Relaxed crystal structures

Co2VSe3 (P21/m), relaxed in r2SCAN:
{"group": "P2_1/m", "cell": {"a": 7.176, "b": 3.599, "c": 9.834, "beta": 104.73}, "sites": [["Co", "2e", 0.0411, 0.25, 0.4343], ["Co", "2e", 0.6046, 0.25, 0.078], ["V", "2e", 0.2212, 0.25, 0.7014], ["Se", "2e", 0.5586, 0.25, 0.8284], ["Se", "2e", 0.726, 0.25, 0.4827], ["Se", "2e", 0.9398, 0.25, 0.1855]]}

TiTa3Co2 (Fmm2), relaxed in r2SCAN:
{"group": "Fmm2", "cell": {"a": 4.991, "b": 8.497, "c": 8.535}, "sites": [["Ti", "4a", 0, 0, 0], ["Ta", "4a", 0, 0, 0.3251], ["Ta", "8c", 0, 0.1618, 0.6637], ["Co", "8b", 0.25, 0.25, 0.4149]]}

ErFe3Co2 (P6/mmm), relaxed in r2SCAN:
{"group": "P6/mmm", "cell": {"a": 5.015, "c": 3.931}, "sites": [["Er", "1a", 0, 0, 0], ["Fe", "3g", 0.5, 0, 0.5], ["Co", "2c", "1/3", "2/3", 0]]}

Lu3Co2Cd (P4/mmm), relaxed in r2SCAN:
{"group": "P4/mmm", "cell": {"a": 3.334, "c": 10.73}, "sites": [["Lu", "1a", 0, 0, 0], ["Lu", "2g", 0, 0, 0.299], ["Co", "2h", 0.5, 0.5, 0.1564], ["Cd", "1d", 0.5, 0.5, 0.5]]}
